Relaxed surfaces of V2W3MoO17 (P-1)

Miller indices refer to the conventional cell with roughly a = 12.4 Å, b = 7.3 Å, c = 7.5 Å, alpha = 90.0°, beta = 97.1°, gamma = 72.9°. A slab's termination, or an adsorbate's site, needn't be the most stable one. Unless it was free, the lattice is the bulk crystal's, which may come from another functional.

A (100) slab (2 Mo, 34 O, 4 V and 6 W atoms), relaxed in r2SCAN:
46
Lattice="7.2899 0 0 0.0012 7.4869 0 0 0 26.2774" pbc="T T F"
O 5.497 1.696 7.344
O 1.797 1.755 7.315
O 5.298 3.885 8.902
W 1.827 2.032 8.982
W 5.452 2.099 8.988
O 1.98 3.858 8.974
O 7.284 5.484 9.116
O 3.643 5.822 9.194
O 1.64 0.074 9.425
O 5.645 0.081 9.51
O 3.645 1.762 9.571
O 7.285 2.126 9.597
W 1.802 5.744 9.647
Mo 5.486 5.797 9.669
O 1.844 2.208 11.238
O 5.435 2.252 11.219
O 1.778 5.498 11.314
O 5.505 5.483 11.303
V 3.643 1.878 11.713
V 7.286 2.002 11.706
O 3.669 0.384 12.15
O 7.26 0.542 12.245
O 7.284 3.089 13.078
O 3.645 2.846 13.199
O 3.669 5.393 14.032
O 7.261 5.552 14.128
V 3.643 3.934 14.571
V 7.286 4.058 14.565
O 1.861 0.438 14.963
O 5.425 0.453 14.974
O 1.795 3.727 15.039
O 5.494 3.683 15.058
Mo 5.443 0.138 16.608
W 1.837 0.192 16.631
O 3.644 3.809 16.681
O 7.285 4.174 16.706
O 5.284 5.854 16.767
O 1.999 5.862 16.853
O 7.286 0.114 17.083
O 3.645 0.452 17.162
O 1.659 2.077 17.304
W 5.477 3.837 17.29
W 1.812 3.903 17.296
O 5.631 2.05 17.376
O 5.432 4.24 18.934
O 1.842 4.181 18.963

A (10-1) slab (4 Mo, 68 O, 8 V and 12 W atoms), relaxed in r2SCAN with the first 34 atoms held:
92
Lattice="7.2899 0 0 3.6506 13.1171 0 0 0 28.8525" pbc="T T F"
O 3.647 6.682 11.922
W 5.485 7.285 12.004
W 9.099 7.262 12.05
O 9.391 11.745 12.109
O 5.204 11.78 12.112
O 5.455 8.951 12.444
O 9.146 8.945 12.455
O 7.312 1.345 12.895
O 3.631 1.197 13.034
O 7.296 10.681 13.465
O 5.713 6.568 13.637
O 8.861 6.574 13.66
W 9.151 10.935 13.737
Mo 5.451 10.987 13.702
O 3.666 10.377 13.894
O 5.45 3.823 14.047
O 1.844 3.815 14.062
O 9.145 12.248 14.806
O 5.461 12.256 14.79
O 3.638 5.694 14.959
W 5.443 5.135 15.116
Mo 1.854 5.083 15.15
O 5.733 9.497 15.192
O 8.882 9.503 15.215
O 7.298 5.389 15.387
O 7.313 1.757 15.818
O 3.632 1.609 15.957
O 5.449 7.125 16.397
O 9.139 7.119 16.408
O 2.101 4.291 16.741
O 5.204 4.325 16.744
W 5.496 8.808 16.803
W 9.11 8.785 16.848
O 3.658 9.389 16.931
O 8.791 8.241 7.316
O 5.796 8.321 7.279
O 2.159 0.083 8.486
O 8.805 13.109 8.546
O 3.638 9.261 8.568
Mo 9.101 8.835 8.843
W 5.47 8.898 8.834
O 7.306 5.16 9.12
O 3.635 4.907 9.27
O 7.293 9.11 9.358
O 5.438 10.784 9.471
O 9.174 10.717 9.569
O 2.117 7.526 10.01
O 5.177 7.559 10.012
W 5.519 12.5 9.998
W 9.101 12.423 10.071
O 3.664 12.972 10.221
V 7.294 4.973 10.666
O 7.29 12.668 10.735
V 3.648 4.892 10.827
O 1.862 1.225 10.959
O 5.442 1.209 10.992
O 7.291 3.234 10.966
O 1.789 5.239 11.225
O 5.505 5.244 11.198
O 3.652 3.234 11.336
V 7.289 1.539 11.364
O 7.296 6.955 11.422
V 3.654 1.474 11.521
V 7.29 1.479 17.332
O 7.299 9.115 17.43
V 3.655 1.415 17.488
O 3.653 12.836 17.516
O 5.516 10.831 17.628
O 9.09 10.826 17.654
O 1.792 1.728 17.894
O 5.502 1.744 17.861
O 7.304 12.837 17.887
V 3.656 11.179 18.025
O 7.304 3.402 18.118
V 7.301 11.097 18.187
O 3.641 3.099 18.631
W 5.493 3.647 18.781
O 5.188 8.544 18.843
O 9.418 8.511 18.841
W 1.786 3.57 18.855
O 5.42 5.353 19.284
O 1.866 5.286 19.382
O 7.302 6.96 19.494
O 3.669 11.163 19.582
O 7.288 10.91 19.733
Mo 5.493 7.235 20.009
W 9.125 7.173 20.018
O 5.789 2.961 20.307
O 3.666 6.81 20.284
O 1.496 2.87 20.367
O 5.804 7.829 21.537
O 8.799 7.749 21.574

A (021) slab (8 Mo, 136 O, 16 V and 24 W atoms), relaxed in r2SCAN with the first 68 atoms held:
184
Lattice="12.3478 0 0 4.0284 16.1585 0 0 0 27.7054" pbc="T T F"
O 4.778 0.997 11.66
W 1.386 3.739 11.949
O 2.347 7.96 11.857
Mo 3.361 11.854 11.884
V 8.264 2.69 12.128
O 8.82 7.204 12.051
O 6.956 9.276 12.084
V 10.315 10.907 12.057
O 10.843 15.281 12.092
O 4.295 15.548 12.084
O 11.555 9.645 12.188
O 9.384 1.364 12.318
V 10.625 0.102 12.448
O 1.636 1.733 12.421
V 12.675 8.319 12.378
O 8.325 11.619 12.422
O 14.124 11.886 12.413
O 12.119 3.806 12.455
O 6.244 3.05 12.649
W 7.205 7.27 12.556
Mo 9.259 15.314 12.622
O 3.813 10.012 12.846
O 6.893 5.555 13.126
O 11.944 7.177 13.135
O 4.947 7.611 13.174
O 13.989 15.055 13.17
O 6.973 15.696 13.22
W 1.385 0.248 13.404
W 3.415 8.385 13.409
O 4.274 12.526 13.391
O 2.273 3.968 13.609
O 9.096 13.82 13.601
O 11.678 0.954 13.77
O 13.726 9.078 13.813
O 8.321 3.352 13.936
O 10.301 11.387 13.892
O 5.379 0.338 14.096
O 2.584 6.645 14.105
W 6.266 4.058 14.302
O 7.405 7.939 14.315
W 8.264 12.08 14.296
O 4.707 4.769 14.486
O 10.039 5.409 14.535
O 6.733 12.854 14.531
O 12.084 13.288 14.57
O 4.787 14.91 14.579
O 7.866 10.452 14.859
O 1.407 1.257 15.056
Mo 2.421 5.151 15.084
W 4.474 13.195 15.149
O 7.88 0.5 15.25
O 6.016 2.573 15.284
V 9.374 4.204 15.257
O 9.903 8.578 15.292
O 3.354 8.845 15.283
V 11.352 12.146 15.328
O 10.615 2.942 15.388
O 12.472 10.819 15.517
V 11.735 1.616 15.577
O 7.385 4.916 15.622
O 13.184 5.183 15.613
V 13.713 9.557 15.648
O 4.724 11.189 15.621
O 15.208 13.261 15.655
W 6.265 0.567 15.756
Mo 8.319 8.611 15.822
O 9.333 12.505 15.849
O 2.873 3.309 16.046
O 7.178 9.603 6.657
O 3.757 0.97 6.892
O 12.907 13.787 7.21
O 12.694 2.781 7.357
O 14.204 10.568 7.52
O 10.09 10.614 7.875
O 5.356 4.944 7.963
O 6.039 7.468 8.142
W 7.159 8.835 8.174
O 8.348 14.565 8.172
O 11.202 8.101 8.275
O 6.248 0.219 8.448
W 4.408 0.594 8.408
O 8.672 1.342 8.366
O 15.214 14.461 8.615
V 13.421 13.923 8.681
O 7.837 5.486 8.798
O 13.543 6.149 8.797
O 8.813 8.453 8.753
Mo 12.49 2.268 8.946
V 10.361 9.571 8.996
O 0.469 0.405 9.197
O 4.683 2.228 9.231
Mo 6.223 5.669 9.22
V 11.868 6.779 9.192
W 13.903 10.464 9.176
V 7.723 0.596 9.359
O 10.902 2.566 9.397
O 14.487 8.613 9.356
O 13.498 12.363 9.435
O 10.845 5.62 9.455
O 6.581 10.026 9.464
O 12.134 10.111 9.512
O 3.111 0.041 9.555
W 7.42 14.137 9.628
O 12.452 15.105 9.569
O 5.57 14.195 9.706
O 3.866 6.447 9.796
O 7.633 12.363 9.83
W 3.838 15.041 10.033
O 1.266 3.15 10.133
W 2.257 6.911 10.131
O 3.082 10.812 10.303
O 5.971 4.224 10.448
O 9.393 10.185 10.596
O 7.294 1.721 10.711
O 12.457 7.56 10.672
O 14.701 15.929 10.654
O 6.397 7 10.899
O 3.431 13.407 10.937
W 5.089 2.696 11.06
W 7.13 10.755 11.107
O 8.371 14.513 11.104
O 8.966 3.825 11.335
O 1.743 5.47 11.347
O 5.647 11.551 11.446
O 11.041 12.136 11.424
O 3.588 3.437 11.471
O 4.063 0.869 16.235
O 12.987 8.329 16.281
O 6.033 8.914 16.26
O 11.033 0.481 16.37
O 9.937 14.994 16.359
W 2.562 1.61 16.646
O 3.309 5.952 16.601
W 4.55 9.709 16.599
O 8.249 7.057 16.768
O 5.283 13.465 16.806
O 12.705 2.585 16.994
O 11.57 12.905 17.033
O 9.327 4.535 17.052
O 14.635 10.28 17.11
O 1.68 0.082 17.258
O 8.598 9.653 17.402
O 6.385 1.156 17.573
W 9.423 13.554 17.574
W 7.842 5.423 17.673
O 4.046 8.102 17.875
O 7.814 14.018 17.909
O 6.11 6.27 18
O 11.576 5.359 18.137
W 4.259 6.328 18.078
O 4.54 4.265 18.15
O 5.099 10.438 18.241
O 11.893 10.354 18.193
O 9.097 1.74 18.309
V 12.276 3.71 18.346
O 10.529 8.102 18.271
O 9.54 11.851 18.35
O 13.182 14.845 18.251
O 2.968 2.078 18.475
O 7.182 3.902 18.509
W 10.125 10.001 18.529
V 12.159 13.686 18.513
Mo 5.456 14.796 18.486
V 13.666 10.894 18.709
Mo 7.509 2.038 18.76
O 10.484 14.315 18.909
O 3.842 14.979 18.908
V 10.606 6.542 19.024
O 15.214 12.011 18.952
O 8.813 6.004 19.091
O 11.327 2.964 19.339
W 3.243 3.712 19.297
O 1.404 4.087 19.257
O 12.825 12.364 19.43
O 3.331 5.899 19.533
W 4.521 11.63 19.532
O 5.641 12.997 19.563
O 6.324 15.52 19.742
O 13.938 9.851 19.831
O 9.823 9.897 20.185
O 7.305 1.526 20.348
O 11.12 6.677 20.495
O 3.895 3.336 20.813
O 4.502 10.861 21.048

A (110) slab (4 Mo, 68 O, 8 V and 12 W atoms), relaxed in r2SCAN with the first 46 atoms held:
92
Lattice="7.4869 0 0 -1.5518 12.254 0 0 0 29.7312" pbc="T T F"
O 3.797 4.683 11.92
O 0.626 4.695 11.979
O 4.248 10.833 11.96
O 0.028 11.226 12.083
O 2.233 6.933 12.403
W 0.267 6.272 12.479
W 4.014 6.771 12.59
V 1.811 1.007 12.715
O 5.935 6.215 12.712
O 0.341 1.48 12.881
O 2.842 2.386 13.149
O 4.376 8.37 13.121
O 0.024 8.521 13.175
O 5.407 3.094 13.385
O 2.172 10.104 13.371
V 3.969 3.66 13.542
W 0.424 10.143 13.632
Mo 4.175 10.646 13.836
O 5.952 10.56 14.067
O 3.815 5.674 14.173
O 0.66 6.142 14.329
O 0.616 12.229 14.266
O 3.779 12.198 14.309
O 0.609 3.62 15.422
O 3.728 9.677 15.403
O 3.772 3.59 15.465
O 0.573 10.145 15.558
O 5.923 5.259 15.664
Mo 0.213 5.173 15.896
W 3.964 5.676 16.099
V 0.418 12.159 16.189
O 0.532 0.471 16.347
O 2.216 5.714 16.361
O 3.098 1.179 16.582
O 4.364 7.298 16.556
O 0.012 7.448 16.611
O 5.599 2.085 16.85
V 4.128 2.557 17.016
O 5.94 9.604 17.019
W 0.374 9.048 17.141
O 2.155 8.885 17.329
W 4.121 9.546 17.253
O 4.36 4.593 17.648
O 0.14 4.986 17.771
O 0.591 11.136 17.811
O 3.762 11.124 17.752
O 4.465 6.92 7.667
O -0.836 7.831 7.885
O 0.374 5.506 8.328
O 1.988 7.884 8.434
O 0.755 12.139 8.646
O 0.9 2.272 8.811
Mo 0.302 7.089 8.871
W 3.668 7.495 9.029
O 4.124 9.382 9.144
O 5.182 0.126 9.279
V 2.248 1.618 9.254
O 3.498 2.849 9.363
O 2.924 5.69 9.452
O 0.139 9.449 9.584
O 5.399 4.716 9.68
O 5.955 11.377 10.006
V 3.913 4.425 10.095
W 0.459 11.031 10.124
W 4.188 10.991 10.098
O 2.18 10.736 10.538
O 0.08 7.063 10.751
O 4.429 7.188 10.75
O 2.142 1.028 10.911
O 3.797 2.537 18.821
O -0.041 8.631 18.981
O 4.308 8.756 18.98
O 2.208 5.083 19.193
W 0.2 4.828 19.633
W 3.929 4.788 19.607
V 0.475 11.394 19.637
O 5.92 4.442 19.725
O 4.249 6.37 20.147
O -1.011 11.102 20.051
O 1.464 10.129 20.279
O 2.441 0.716 20.368
V 3.691 1.947 20.477
O 0.758 3.439 20.452
O 0.264 6.437 20.587
W 0.72 8.324 20.703
O 5.039 1.293 20.921
Mo 4.086 8.729 20.861
O 3.633 3.679 21.086
O 2.399 7.934 21.297
O 4.014 10.313 21.403
O 5.224 7.987 21.846
O -0.077 8.898 22.064

A (01-1) slab (6 Mo, 102 O, 12 V and 18 W atoms), relaxed in r2SCAN with the first 74 atoms held:
138
Lattice="10.4506 0 0 1.4269 12.2651 0 0 0 31.4915" pbc="T T F"
O 6.818 9.246 11.761
O 7.911 5.295 11.906
O 9.665 7.4 12.079
O 1.172 9.358 12.173
O 2.278 5.38 12.273
O 8.106 11.614 12.351
Mo 2.569 3.751 12.505
O 3.716 8.379 12.475
O 2.839 11.153 12.517
W 7.742 3.245 12.697
O 10.663 11.921 12.669
O 5.43 11.347 12.877
O 2.709 1.433 13.086
V 8.924 6.237 13.196
V 2.675 9.169 13.314
O 7.463 1.708 13.425
O 6.169 4.059 13.634
O 0.936 3.486 13.842
W 3.856 12.161 13.813
O 8.76 4.253 13.993
O 7.882 7.027 14.036
Mo 9.03 11.655 14.005
O 3.493 3.793 14.16
O 9.321 10.026 14.237
O 10.427 6.049 14.338
O 1.934 8.007 14.432
O 3.688 10.112 14.605
O 4.781 6.161 14.75
O 0.995 0.315 14.813
W 5.034 4.506 15.003
O 7.585 11.987 15.015
W 10.3 4.013 15.133
O 6.148 9.147 15.138
O 8.839 0.166 15.2
O 4.996 12.05 15.375
O 5.211 2.212 15.554
V 1.129 6.973 15.586
O 10.047 2.501 15.938
V 5.105 10.004 15.905
O 1.239 4.927 16.117
O 6.419 4.546 16.291
W 4.958 0.699 16.359
O 10.537 7.83 16.354
W 10.224 0.206 16.488
O 9.1 4.99 16.477
O 3.813 4.397 16.679
O 1.453 10.816 16.742
O 2.546 6.865 16.887
O 4.3 8.971 17.06
O 6.258 10.929 17.153
O 1.314 0.919 17.332
O 7.364 6.951 17.254
O 6.498 0.459 17.498
Mo 7.655 5.322 17.486
O 8.802 9.95 17.455
O 3.871 1.226 17.65
W 2.378 4.816 17.678
O 9.089 0.653 17.858
O 7.795 3.004 18.067
V 3.559 7.808 18.177
V 7.761 10.74 18.295
O 2.098 3.279 18.405
O 0.805 5.63 18.615
W 7.515 1.467 18.794
O 6.022 5.056 18.823
Mo 2.239 0.961 18.986
O 3.395 5.824 18.974
O 2.518 8.598 19.017
O 8.579 5.363 19.141
O 3.957 11.597 19.218
O 5.062 7.619 19.319
O 7.02 9.577 19.413
O 8.774 11.682 19.586
O 9.867 7.732 19.73
O 8.235 11.942 7.173
O 7.868 6.788 7.437
O 3.195 11.237 7.62
O 7.014 9.413 7.776
O 5.53 12.158 8.041
W 7.079 11.215 8.174
V 7.666 7.878 8.546
O 5.115 2.42 8.637
O 9.877 3.053 9.038
Mo 3.805 11.825 9.057
O 1.645 1.176 9.457
O 9.163 8.073 9.455
O 6.562 7.289 9.742
O 7.723 11.27 9.842
O 5.833 4.629 10.037
O 2.491 10.958 10.077
O 1.198 7.591 10.159
O 5.126 10.88 10.193
W 5.269 2.627 10.316
O 9.776 0.509 10.354
W 10.47 2.187 10.357
O 10.286 10.194 10.402
V 10.384 8.315 10.731
V 6.399 5.937 10.916
O 4.924 1.016 10.951
O 6.988 2.754 11.074
O 1.395 3.07 11.219
O 3.922 3.485 11.326
W 11.532 11.089 11.346
W 6.542 10.915 11.505
O 9.377 2.807 11.801
O 5.286 6.28 11.968
O 11.399 10.697 19.523
O 5.881 1.905 19.691
W 10.142 6.063 19.986
W 5.153 5.889 20.145
O 0.885 1.227 20.165
O 3.412 1.642 20.272
O 8.27 1.958 20.417
O 10.334 3.696 20.541
V 10.285 11.04 20.575
V 6.301 8.662 20.761
W 4.788 2.525 21.134
O 5.482 4.203 21.137
O 6.399 6.783 21.09
W 9.989 2.085 21.175
O 1.108 6.097 21.298
O 5.036 9.386 21.332
O 3.743 6.02 21.414
O 9.425 0.083 21.454
O 8.962 5.707 21.65
O 10.123 9.688 21.75
O 3.162 3.536 22.034
O 7.521 8.905 22.037
Mo 2.43 5.152 22.434
O 5.381 1.659 22.454
O 10.143 2.292 22.854
V 9.019 9.099 22.945
W 9.606 5.762 23.317
O 0.705 4.819 23.451
O 9.671 7.564 23.715
O 3.039 5.74 23.872
O 8.817 10.189 24.055
O 8.45 5.035 24.319

A (01-1) slab (10 Mo, 170 O, 20 V and 30 W atoms), relaxed in r2SCAN with the first 74 atoms held:
230
Lattice="10.4506 0 0 1.4269 12.2651 0 0 0 41.4532" pbc="T T F"
O 1.453 10.816 16.742
O 2.546 6.865 16.887
O 4.3 8.971 17.06
O 6.258 10.929 17.153
O 1.314 0.919 17.332
O 7.364 6.951 17.254
O 6.498 0.459 17.498
Mo 7.655 5.322 17.486
O 8.802 9.95 17.455
O 3.871 1.226 17.65
W 2.378 4.816 17.678
O 9.089 0.653 17.858
O 7.795 3.004 18.067
V 3.559 7.808 18.177
V 7.761 10.74 18.295
O 2.098 3.279 18.405
O 0.805 5.63 18.615
W 7.515 1.467 18.794
O 6.022 5.056 18.823
Mo 2.239 0.961 18.986
O 3.395 5.824 18.974
O 2.518 8.598 19.017
O 8.579 5.363 19.141
O 3.957 11.597 19.218
O 5.062 7.619 19.319
O 7.02 9.577 19.413
O 8.774 11.682 19.586
O 9.867 7.732 19.73
O 6.081 1.886 19.794
O 0.794 1.293 19.996
W 10.12 6.077 19.984
W 4.936 5.584 20.114
O 11.234 10.717 20.118
O 3.474 1.736 20.181
O 8.655 1.356 20.356
O 10.297 3.782 20.535
V 6.215 8.543 20.567
O 4.682 4.071 20.918
V 10.191 11.575 20.886
O 6.325 6.497 21.098
W 10.044 2.27 21.34
O 1.054 6.117 21.272
O 5.172 9.401 21.335
W 4.86 1.777 21.469
O 3.735 6.56 21.458
O 5.113 0.122 21.723
O 8.899 5.967 21.66
O 7.632 8.436 21.867
O 9.386 10.541 22.041
O 9.917 0.234 22.134
O 1.999 8.522 22.235
O 6.4 2.49 22.312
O 3.438 11.521 22.436
O 1.133 2.029 22.479
Mo 2.29 6.893 22.467
O 8.957 2.797 22.63
W 7.464 6.386 22.659
O 3.724 2.223 22.838
O 2.431 4.575 23.048
V 8.645 9.378 23.158
V 0.97 0.046 23.276
O 7.184 4.849 23.386
O 5.891 7.201 23.596
W 2.151 3.038 23.775
O 11.108 6.627 23.804
Mo 7.325 2.532 23.967
O 8.481 7.395 23.955
O 7.604 10.168 23.998
O 3.215 6.934 24.122
O 7.616 0.903 24.199
O 10.148 9.19 24.3
O 1.656 11.148 24.393
O 1.983 0.988 24.567
O 4.502 9.302 24.711
O 8.094 12.096 7.049
O 7.875 7.112 7.429
O 3.029 11.296 7.66
O 3.964 0.076 7.844
O 7.067 9.659 8.064
W 6.997 11.491 8.184
O 4.824 2.561 8.731
V 7.727 8.057 8.672
O 9.841 3.082 8.936
Mo 3.795 11.991 8.965
O 1.64 1.369 9.374
O 9.265 8.118 9.505
O 6.645 7.308 9.812
O 7.691 11.915 9.781
O 5.201 11.071 9.964
O 5.911 4.593 10.094
O 1.33 7.574 10.067
O 2.646 11.162 10.22
W 10.551 2.304 10.252
O 10.429 10.205 10.284
O 9.874 0.6 10.428
W 5.037 2.796 10.399
V 10.566 8.3 10.729
O 4.565 1.198 11.048
V 6.445 5.954 10.955
O 1.252 3.437 11.122
O 6.769 2.566 11.236
O 3.718 3.776 11.269
W 11.542 11.141 11.313
O 7.036 9.715 11.416
W 6.496 11.329 11.408
O 9.315 2.828 11.693
O 7.919 5.309 11.894
O 5.311 6.319 11.978
O 9.862 7.247 11.991
O 1.237 9.324 12.112
O 7.916 12.051 12.414
W 7.771 3.16 12.638
Mo 2.405 3.989 12.587
O 2.187 5.636 12.571
O 3.773 8.471 12.594
O 10.543 11.86 12.616
O 2.619 11.143 12.717
O 5.267 11.396 12.767
O 2.462 1.442 12.914
V 9.007 6.255 13.159
V 2.683 9.236 13.391
O 6.183 3.975 13.558
O 7.753 1.793 13.674
O 0.902 3.528 13.775
W 3.746 12.213 13.776
O 7.987 7.163 13.907
O 3.535 3.757 14.019
O 8.786 4.335 13.952
O 9.094 10.039 13.98
Mo 8.979 11.705 13.951
O 10.455 6.078 14.378
O 1.876 8.093 14.493
O 4.821 6.09 14.739
O 3.659 10.175 14.687
O 0.975 0.434 14.874
W 5.089 4.439 14.979
W 10.248 4.058 15.126
O 6.109 9.181 15.103
O 7.591 12.025 15.056
O 8.841 0.006 15.211
O 5 12.111 15.31
O 5.191 2.236 15.55
V 1.118 7.005 15.621
O 9.987 2.525 15.877
V 5.092 10.035 15.91
O 1.22 4.908 16.124
W 4.943 0.705 16.34
O 6.444 4.521 16.259
O 10.513 7.816 16.426
W 10.215 0.195 16.48
O 9.095 5.002 16.467
O 3.785 4.388 16.622
O 0.744 3.465 24.832
O 4.466 0.037 25.028
O 5.884 2.851 24.986
W 4.764 7.658 24.973
W 10.036 7.149 25.113
O 8.535 3.333 25.194
O 3.309 2.945 25.329
V 11.314 10.083 25.543
O 4.992 5.329 25.576
V 3.41 0.848 25.832
O 9.788 5.617 25.903
O 0.956 8.007 26.143
O 6.138 7.848 26.242
W 4.731 3.796 26.327
O 10.297 10.937 26.35
O 8.815 8.093 26.398
W 9.89 3.414 26.474
O 3.553 7.419 26.579
O 10.158 1.764 26.714
O 2.297 9.944 26.766
O 4.079 12.026 26.96
O 4.524 1.775 27.076
O 0.994 4.096 27.434
O 6.993 0.69 27.547
O 6.194 3.518 27.501
Mo 7.427 8.413 27.502
O 7.312 10.08 27.473
O 3.627 4.325 27.678
W 2.209 7.906 27.677
O 7.226 6.061 27.78
O 8.796 3.878 27.895
V 3.273 10.883 28.063
V 5.972 1.598 28.294
O 2.067 6.411 28.539
O 11.139 8.722 28.687
O 3.336 8.976 28.736
W 7.208 4.693 28.815
O 5.863 8.258 28.838
O 2.342 2.217 28.883
Mo 2.123 3.864 28.866
O 2.182 11.647 28.859
O 8.49 8.067 29.039
O 4.718 10.794 29.341
O 5.118 0.606 29.463
O 9.668 1.534 29.475
O 7.06 2.545 29.559
O 5.665 5.026 29.76
W 9.91 8.79 30.045
O 9.37 10.404 30.037
W 4.864 8.977 30.14
O 0.81 4.077 30.184
O 8.21 5.287 30.217
O 3.277 4.416 30.332
O 10.414 6.656 30.405
V 8.534 1.9 30.499
V 5.84 11.819 30.724
O 5.105 7.253 31.025
W 9.942 5.058 31.054
W 4.429 5.549 31.201
O 3.31 8.956 31.233
O 5.977 9.914 31.169
O 3.199 0.279 31.386
O 9.068 3.26 31.36
O 11.205 9.047 31.489
O 8.334 0.546 31.641
O 8.715 8.204 31.672
O 7.141 12.001 31.948
O 2.888 6.484 32.079
O 5.139 4.772 32.517
Mo 2.16 8.128 32.488
O 10.156 5.293 32.722
V 8.68 12.062 32.781
W 9.41 8.627 33.269
O 9.34 10.46 33.389
O 11.015 7.778 33.609
O 2.927 8.823 33.794
O 7.104 0.742 34.024
O 8.312 8.022 34.404

A (111) slab (6 Mo, 102 O, 12 V and 18 W atoms), relaxed in r2SCAN with the first 74 atoms held:
138
Lattice="10.4489 0 0 1.4358 12.2681 0 0 0 31.1778" pbc="T T F"
O 7.915 0.665 11.573
O 6.836 4.62 11.708
O 4.855 2.678 11.791
O 3.128 0.558 11.968
O 1.999 4.528 12.096
O 5.833 10.358 12.16
Mo 1.722 6.161 12.314
O 11.083 10.938 12.35
O 0.673 1.547 12.465
W 6.979 6.662 12.526
O 8.41 10.522 12.556
O 3.239 10.904 12.722
V 5.666 3.713 12.94
O 1.575 8.477 12.903
V 1.691 0.681 13.257
O 7.217 8.185 13.294
O 5.554 5.758 13.475
O 10.831 6.141 13.642
O 6.684 2.847 13.732
W 1.814 10.001 13.672
O 8.159 5.725 13.847
Mo 7.071 10.501 13.883
O 2.96 6.304 14.037
O 6.794 12.134 14.102
O 4.229 3.836 14.229
O 2.502 1.716 14.406
O 1.957 12.042 14.49
O 9.891 3.729 14.624
O 5.505 9.773 14.667
O 8.417 0.726 14.833
W 9.629 5.38 14.888
O 10.751 10.227 14.853
W 4.378 5.878 15.003
O 2.931 9.483 14.982
O 8.171 10.061 15.229
O 9.459 7.677 15.433
V 3.237 2.876 15.53
V 10.919 12.211 15.648
O 4.697 7.41 15.745
O 5.985 5.026 15.948
O 0.777 5.605 16.196
W 9.778 9.209 16.175
O 4.303 2.093 16.345
O 3.405 4.861 16.325
W 4.528 9.707 16.29
O 8.651 5.315 16.511
O 4.266 11.359 16.554
O 1.751 3.046 16.688
O 10.219 1.103 16.771
O 9.927 11.251 16.949
O 7.362 2.953 17.076
O 11.196 8.784 17.14
Mo 7.086 4.587 17.295
O 5.998 9.363 17.331
O 7.473 12.241 17.446
W 1.894 5.087 17.506
O 3.325 8.947 17.536
O 8.603 9.33 17.703
V 0.581 2.138 17.92
O 6.939 6.902 17.884
V 8.49 11.374 18.238
O 2.132 6.611 18.275
O 10.918 4.183 18.455
O 5.746 4.566 18.622
O 1.599 1.272 18.712
W 7.178 8.426 18.652
O 3.073 4.15 18.827
Mo 1.985 8.926 18.863
O 8.324 4.729 19.018
O 1.709 10.559 19.082
O 9.593 2.261 19.21
O 7.866 0.141 19.387
O 7.321 10.467 19.47
O 4.806 2.154 19.604
O 6.585 2.351 7.055
O 7.955 9.767 7.329
O 2.828 10.764 7.625
O 10.793 9.865 7.674
O 9.004 12.258 8.011
V 6.896 1.643 8.414
O 10.536 5.991 8.396
W 9.121 10.422 8.368
O 4.665 6.77 8.684
Mo 1.883 10.11 8.83
O 7.964 5.618 9.187
O 9.353 8.31 9.252
O 2.54 8.489 9.283
O 5.453 1.632 9.371
O 7.872 2.786 9.408
W 9.602 6.616 9.669
O 10.753 10.989 9.804
O 2.927 2.408 9.901
O 5.39 12.04 9.903
O 4.833 9.405 10.024
O 8.302 10.628 10.026
W 4.293 7.66 10.071
V 7.991 4.283 10.294
O 2.835 10.949 10.255
V 4.08 1.59 10.555
O 9.518 4.414 10.779
O 11.012 6.656 10.983
W 4.546 11.018 11.104
O 5.713 7.179 11.2
O 3.176 6.84 11.312
O 8.377 6.754 11.414
W 9.61 11.274 11.356
W 4.546 3.813 19.822
O 5.78 8.334 19.764
O 10.981 8.247 19.866
O 8.443 7.909 19.978
W 9.61 4.069 20.074
O 3.144 8.431 20.195
O 4.639 10.673 20.399
V 8.641 1.229 20.623
O 0.873 4.139 20.923
V 6.165 10.804 20.884
W 9.864 7.427 21.107
O 5.854 4.46 21.152
O 9.323 5.683 21.154
O 9.794 0.411 21.277
O 8.767 3.047 21.275
O 3.404 4.098 21.373
W 4.554 8.471 21.509
O 4.849 0.033 21.769
O 7.268 1.187 21.807
O 1.167 6.598 21.894
O 4.803 6.777 21.926
O 6.192 9.469 21.99
Mo 1.824 4.978 22.348
O 9.492 8.317 22.494
V 5.825 1.176 22.763
W 5.035 4.665 22.81
O 3.621 9.096 22.782
O 5.153 2.829 23.167
O 3.364 5.222 23.504
O 0.879 4.323 23.553
O 6.201 5.32 23.849
O 6.136 0.468 24.122
